Relaxed structures from a DFT study of one Ta atom on free-standing monolayer 1H-WSe2 with a vacancy of one W and all its six Se neighbours

They can include metastable forms and reference structures, such as a clean host or a free molecule. Learned potentials proposed many of the starting structures, and made any amorphous part.

A slab (Se48TaW26, net moment 3 μB), relaxed in r2SCAN+rVV10:
75
Lattice="14.8463 8.5715 0 -14.8463 8.5715 0 0 0 17" pbc="T T F"
Se -0.002 13.659 6.647
Se -1.584 4.613 6.732
Se 1.58 4.613 6.732
Se -8.28 4.821 6.71
Se -4.939 4.778 6.673
Se 4.934 4.778 6.673
Se 8.275 4.821 6.71
Se -3.277 7.618 6.737
Se -0.002 7.603 6.743
Se 3.273 7.618 6.737
Se -10.088 7.701 6.719
Se -6.647 7.675 6.721
Se 6.642 7.675 6.721
Se 10.084 7.7 6.719
Se -8.276 10.53 6.671
Se -4.926 10.529 6.707
Se 4.922 10.53 6.707
Se 8.271 10.53 6.671
Se -1.607 10.563 6.731
Se 1.603 10.563 6.731
Se -3.216 13.478 6.689
Se 3.211 13.478 6.689
Se -3.026 1.759 6.814
Se 3.022 1.759 6.813
W -4.921 2.883 8.292
W 4.917 2.883 8.292
W -1.634 14.662 8.294
W 1.629 14.663 8.294
W -1.286 2.64 8.378
W 1.281 2.641 8.377
W -3.286 5.649 8.366
W 3.281 5.648 8.366
W -6.605 5.746 8.362
W -0.002 5.655 8.402
W 6.601 5.746 8.362
W -9.961 5.8 8.362
W 9.956 5.8 8.363
W -11.937 8.37 8.395
W 11.933 8.37 8.396
W -4.954 8.612 8.371
W -1.628 8.612 8.388
W 1.623 8.612 8.388
W 4.95 8.612 8.371
W -8.348 8.656 8.356
W 8.344 8.656 8.356
W -6.599 11.474 8.364
W -3.269 11.516 8.361
W 3.264 11.516 8.36
W 6.594 11.474 8.364
W -0.002 11.629 8.366
Ta -0.003 0.075 8.946
Se -1.626 4.553 10.008
Se 1.622 4.553 10.008
Se -4.935 4.733 10.005
Se 4.93 4.732 10.005
Se -8.289 4.825 10.014
Se 8.284 4.825 10.014
Se -3.294 7.606 10.017
Se 3.289 7.606 10.017
Se -10.104 7.733 10.004
Se -6.656 7.676 10.007
Se 6.652 7.676 10.007
Se 10.1 7.733 10.005
Se -8.32 10.535 10.001
Se -4.928 10.538 10.023
Se 4.923 10.538 10.023
Se 8.315 10.535 10.001
Se -1.616 10.59 10.021
Se 1.612 10.59 10.021
Se -3.171 13.501 9.968
Se 3.166 13.501 9.968
Se -0.003 13.861 10.035
Se -0.002 7.606 10.051
Se -1.938 1.131 10.353
Se 1.935 1.133 10.352

A slab (Se48TaW26, net moment 3 μB), relaxed in r2SCAN+rVV10:
75
Lattice="14.8463 8.5715 0 -14.8463 8.5715 0 0 0 17" pbc="T T F"
Se -1.596 4.588 6.728
Se 1.585 4.587 6.719
Se 4.96 4.745 6.679
Se -8.305 4.795 6.725
Se -4.954 4.751 6.662
Se 8.305 4.793 6.729
Se -6.646 7.636 6.726
Se -3.294 7.577 6.722
Se 0.001 7.554 6.729
Se 3.289 7.565 6.727
Se 6.637 7.636 6.722
Se -10.082 7.656 6.717
Se 10.074 7.659 6.728
Se -8.259 10.495 6.677
Se -4.907 10.511 6.727
Se -1.63 10.474 6.679
Se 1.628 10.477 6.676
Se 4.91 10.509 6.726
Se 8.255 10.486 6.662
Se -3.181 13.476 6.719
Se 3.175 13.474 6.718
Se -3.036 1.752 6.786
Se 3.035 1.752 6.807
Se 0 13.638 6.807
W 4.933 2.849 8.293
W -4.952 2.858 8.28
W -0.002 11.444 8.293
W -1.273 2.613 8.364
W 1.275 2.632 8.375
W -3.305 5.627 8.361
W -0.002 5.619 8.391
W 3.295 5.608 8.363
W -6.614 5.702 8.371
W 6.623 5.717 8.376
W -9.982 5.763 8.386
W 9.979 5.763 8.392
W -11.932 8.358 8.373
W 11.946 8.368 8.365
W -1.64 8.55 8.377
W -8.339 8.621 8.359
W -4.95 8.572 8.373
W 1.638 8.558 8.374
W 4.948 8.571 8.373
W 8.321 8.62 8.361
W -6.592 11.446 8.375
W 6.601 11.448 8.371
W -3.209 11.484 8.364
W 3.212 11.482 8.36
W -1.642 14.723 8.375
W 1.642 14.726 8.373
Ta 0 -0.001 9.027
Se -1.634 4.523 9.995
Se 1.623 4.528 10.005
Se -4.934 4.695 10.01
Se 4.942 4.699 10.007
Se -8.303 4.793 10.029
Se 8.303 4.792 10.036
Se -6.654 7.64 10.011
Se -3.299 7.565 10.021
Se 0.001 7.556 10.035
Se 3.293 7.558 10.015
Se 6.645 7.645 10.02
Se -10.112 7.717 10.001
Se 10.112 7.724 9.995
Se -8.312 10.501 10.007
Se -4.9 10.512 10.015
Se -1.599 10.514 10.008
Se 1.597 10.519 10.008
Se 4.903 10.513 10.011
Se 8.313 10.497 10.01
Se -3.11 13.473 10.005
Se 3.106 13.47 10
Se -1.973 1.139 10.338
Se 1.982 1.146 10.336
Se -0.002 14.853 10.336

A slab (Se48TaW26, net moment 1 μB), relaxed in r2SCAN+rVV10:
75
Lattice="14.8463 8.5715 0 -14.8463 8.5715 0 0 0 17" pbc="T T F"
Se 1.59 4.712 6.828
Se -1.573 4.791 6.762
Se 9.91 7.538 6.762
Se -10.01 7.621 6.837
Se -6.606 7.583 6.846
Se -3.285 7.634 6.846
Se 3.277 7.636 6.844
Se 6.591 7.599 6.846
Se 0.011 7.695 6.84
Se -4.974 10.486 6.844
Se 4.976 10.5 6.846
Se -6.659 13.286 6.84
Se -3.287 13.409 6.828
Se 3.241 13.429 6.837
Se -2.644 1.526 6.873
Se 2.916 1.719 6.87
Se -4.831 4.632 6.875
Se -8.217 4.744 6.85
Se 4.867 4.684 6.853
Se -8.376 10.44 6.857
Se 8.418 10.439 6.875
Se -1.624 10.586 6.853
Se 1.617 10.604 6.857
Se -0.031 13.758 6.87
Ta -0.798 0.46 8.499
W -4.659 2.689 8.5
W 4.751 2.762 8.5
W 1.298 2.881 8.5
W -1.314 3.047 8.5
W -9.921 5.727 8.5
W -6.54 5.66 8.5
W -3.228 5.696 8.5
W 3.251 5.695 8.5
W 6.542 5.673 8.5
W 0.01 5.759 8.5
W 11.55 8.185 8.5
W -11.739 8.349 8.5
W -8.304 8.532 8.5
W 8.299 8.518 8.5
W -4.958 8.571 8.5
W -1.642 8.64 8.5
W 4.944 8.58 8.5
W 1.647 8.654 8.5
W -6.672 11.389 8.5
W 6.675 11.404 8.5
W -3.307 11.479 8.5
W 3.304 11.496 8.5
W -0.016 11.647 8.5
W -4.983 14.254 8.5
W -1.847 14.578 8.5
W 1.746 14.563 8.5
Se -2.646 1.527 10.126
Se 2.916 1.719 10.13
Se -4.831 4.632 10.125
Se -8.217 4.744 10.149
Se 4.867 4.684 10.147
Se -8.376 10.44 10.143
Se 8.418 10.439 10.125
Se -1.624 10.586 10.147
Se 1.617 10.604 10.143
Se -0.031 13.758 10.13
Se 1.59 4.713 10.172
Se -1.573 4.791 10.238
Se 9.91 7.538 10.238
Se -10.01 7.621 10.163
Se -6.606 7.583 10.154
Se -3.285 7.634 10.154
Se 3.277 7.636 10.156
Se 6.591 7.599 10.154
Se 0.01 7.695 10.16
Se -4.974 10.486 10.156
Se 4.976 10.5 10.154
Se -6.659 13.286 10.16
Se -3.287 13.409 10.172
Se 3.241 13.429 10.163

A slab (Se48TaW26, net moment 3 μB), relaxed in r2SCAN+rVV10:
75
Lattice="14.8463 8.5715 0 -14.8463 8.5715 0 0 0 17" pbc="T T F"
Se 1.775 1.026 6.629
Se -2.92 1.705 7.001
Se 1.636 4.538 7.023
Se -4.885 4.712 7.02
Se 4.946 4.699 7.038
Se -8.258 4.795 7.004
Se 8.296 4.79 7.039
Se -6.629 7.648 7.027
Se -3.268 7.609 7.014
Se 0.022 7.596 7.004
Se 3.308 7.579 7.026
Se 6.652 7.631 7.023
Se -10.099 7.721 7.023
Se 10.079 7.662 7.05
Se -8.304 10.507 7.039
Se -4.912 10.518 7.023
Se 4.955 10.51 7.013
Se 8.349 10.481 7.023
Se -1.596 10.563 7.023
Se 1.637 10.558 7.02
Se -3.172 13.471 7.05
Se 0.016 13.763 7.001
Se -1.581 4.601 7.051
Se 3.193 13.475 7.051
Ta 0.057 0.034 8.197
W 1.253 2.605 8.622
W -11.965 8.356 8.622
W -1.354 2.688 8.722
W -4.786 2.792 8.671
W 4.929 2.847 8.745
W 0.036 5.646 8.658
W 3.298 5.617 8.676
W -6.578 5.707 8.66
W -3.246 5.673 8.671
W 6.609 5.717 8.684
W -9.94 5.781 8.657
W 9.975 5.76 8.691
W 11.854 8.421 8.698
W -8.333 8.621 8.676
W -4.93 8.589 8.669
W -1.614 8.595 8.661
W 1.653 8.594 8.66
W 4.973 8.58 8.668
W 8.334 8.584 8.68
W -6.591 11.438 8.684
W 6.636 11.449 8.661
W -3.246 11.499 8.68
W 3.29 11.497 8.67
W 0.024 11.603 8.671
W -1.628 14.628 8.698
W 1.651 14.628 8.721
Se 2.974 1.718 10.21
Se -1.571 4.643 10.337
Se 1.607 4.564 10.294
Se -4.894 4.715 10.31
Se -8.255 4.795 10.31
Se 8.283 4.783 10.339
Se -6.625 7.633 10.307
Se -3.264 7.613 10.32
Se 0.024 7.598 10.31
Se 3.298 7.591 10.306
Se 6.644 7.641 10.333
Se -10.091 7.683 10.294
Se 10.065 7.665 10.339
Se -4.908 10.506 10.333
Se -1.585 10.546 10.312
Se 1.636 10.549 10.31
Se 4.96 10.511 10.319
Se 8.34 10.498 10.312
Se -3.177 13.457 10.339
Se 3.235 13.462 10.336
Se -3.022 1.755 10.359
Se 4.946 4.737 10.37
Se -8.272 10.488 10.371
Se 0.009 13.65 10.359

A slab (Se48TaW26, net moment 3 μB), relaxed in r2SCAN+rVV10:
75
Lattice="14.8463 8.5715 0 -14.8463 8.5715 0 0 0 17" pbc="T T F"
Se -3.002 1.733 6.832
Se 3.007 1.735 6.832
Se -4.903 4.696 6.85
Se 4.894 4.697 6.847
Se -8.265 4.774 6.848
Se 8.261 4.778 6.847
Se -3.279 7.598 6.848
Se -0.006 7.6 6.846
Se 3.277 7.601 6.847
Se 6.627 7.614 6.849
Se -8.321 10.466 6.85
Se -4.943 10.503 6.847
Se 1.622 10.547 6.849
Se -1.623 10.555 6.847
Se 0 13.67 6.832
Se -1.59 4.592 6.863
Se 1.59 4.591 6.86
Se -6.628 7.618 6.851
Se -10.079 7.65 6.857
Se 10.075 7.651 6.862
Se 4.935 10.502 6.851
Se 8.324 10.47 6.851
Se -3.181 13.471 6.858
Se 3.18 13.474 6.855
W -1.344 2.638 8.5
W 1.344 2.638 8.5
W 0.002 5.649 8.5
W -6.584 5.691 8.5
W -3.263 5.655 8.5
W 3.26 5.661 8.5
W 6.574 5.687 8.5
W -11.881 8.418 8.5
W 11.888 8.417 8.5
Ta -14.843 8.568 8.5
W -8.329 8.568 8.5
W -4.945 8.572 8.5
W -1.636 8.604 8.5
W 1.628 8.591 8.5
W 4.947 8.567 8.5
W 8.321 8.569 8.5
W 10.033 11.349 8.5
W -10.023 11.352 8.5
W -6.624 11.439 8.5
W 6.623 11.432 8.5
W -3.273 11.492 8.5
W 3.263 11.5 8.5
W 0.002 11.572 8.5
W -4.89 14.315 8.5
W 4.887 14.32 8.5
W -1.615 14.657 8.5
W 1.616 14.651 8.5
Se -1.59 4.592 10.137
Se 1.59 4.591 10.14
Se -4.903 4.696 10.15
Se -6.628 7.618 10.149
Se -10.079 7.65 10.144
Se 10.075 7.651 10.138
Se -8.321 10.466 10.15
Se 4.935 10.502 10.149
Se 8.324 10.47 10.149
Se -3.181 13.471 10.142
Se 3.18 13.474 10.145
Se -3.003 1.733 10.167
Se 3.008 1.736 10.167
Se 4.894 4.697 10.153
Se -8.265 4.773 10.152
Se 8.261 4.778 10.153
Se -3.279 7.598 10.151
Se -0.006 7.6 10.154
Se 3.277 7.601 10.153
Se 6.627 7.614 10.15
Se -4.943 10.503 10.152
Se 1.623 10.547 10.151
Se -1.623 10.555 10.153
Se 0 13.669 10.168

A slab (Se48TaW26, net moment 3 μB), relaxed in r2SCAN+rVV10:
75
Lattice="14.8463 8.5715 0 -14.8463 8.5715 0 0 0 17" pbc="T T F"
Se 3.011 1.76 6.64
Se -4.957 4.742 6.629
Se 8.261 10.493 6.629
Se -0.02 13.655 6.64
Se -1.618 4.568 6.706
Se 1.56 4.648 6.663
Se 4.883 4.72 6.69
Se -8.294 4.788 6.661
Se 8.243 4.799 6.689
Se -6.655 7.646 6.667
Se -3.309 7.596 6.694
Se -0.035 7.604 6.689
Se 3.253 7.618 6.68
Se 6.613 7.638 6.694
Se -10.076 7.669 6.661
Se 10.081 7.688 6.706
Se -8.351 10.503 6.688
Se -4.972 10.516 6.68
Se 4.897 10.511 6.667
Se -1.647 10.554 6.69
Se 1.575 10.551 6.688
Se -3.246 13.467 6.663
Se 3.166 13.462 6.661
Se -2.985 1.723 6.789
W 1.342 2.693 8.278
W 4.775 2.797 8.329
W -4.94 2.851 8.255
W -3.309 5.622 8.324
W -6.62 5.722 8.316
W -0.047 5.651 8.342
W 3.235 5.678 8.329
W 6.567 5.712 8.34
W -9.986 5.765 8.309
W 9.929 5.786 8.342
W -11.865 8.426 8.301
W -8.345 8.589 8.32
W -4.984 8.585 8.331
W -1.663 8.599 8.34
W 1.603 8.6 8.338
W 4.919 8.595 8.331
W 8.323 8.626 8.324
W 6.58 11.443 8.316
W -6.647 11.454 8.338
W -3.301 11.502 8.329
W 3.235 11.504 8.32
W -0.035 11.609 8.329
W -1.662 14.633 8.278
W 1.616 14.633 8.301
W -1.264 2.608 8.378
W 11.955 8.361 8.378
Ta -0.066 0.038 8.805
Se 1.57 4.606 9.948
Se -10.091 7.667 9.95
Se -3.204 13.48 9.948
Se 3.161 13.476 9.95
Se 2.908 1.71 9.998
Se -1.647 4.542 9.977
Se -4.957 4.704 9.962
Se 4.874 4.717 9.98
Se -8.307 4.795 9.961
Se 8.247 4.8 9.996
Se -6.663 7.636 9.977
Se -3.319 7.584 9.973
Se -0.033 7.601 9.996
Se 3.257 7.614 9.986
Se 6.619 7.653 9.973
Se 10.089 7.726 9.977
Se -8.36 10.486 9.977
Se -4.966 10.515 9.986
Se 4.902 10.523 9.977
Se 8.294 10.512 9.962
Se -1.648 10.563 9.98
Se 1.584 10.568 9.977
Se -0.027 13.769 9.998
Se -1.784 1.029 10.371
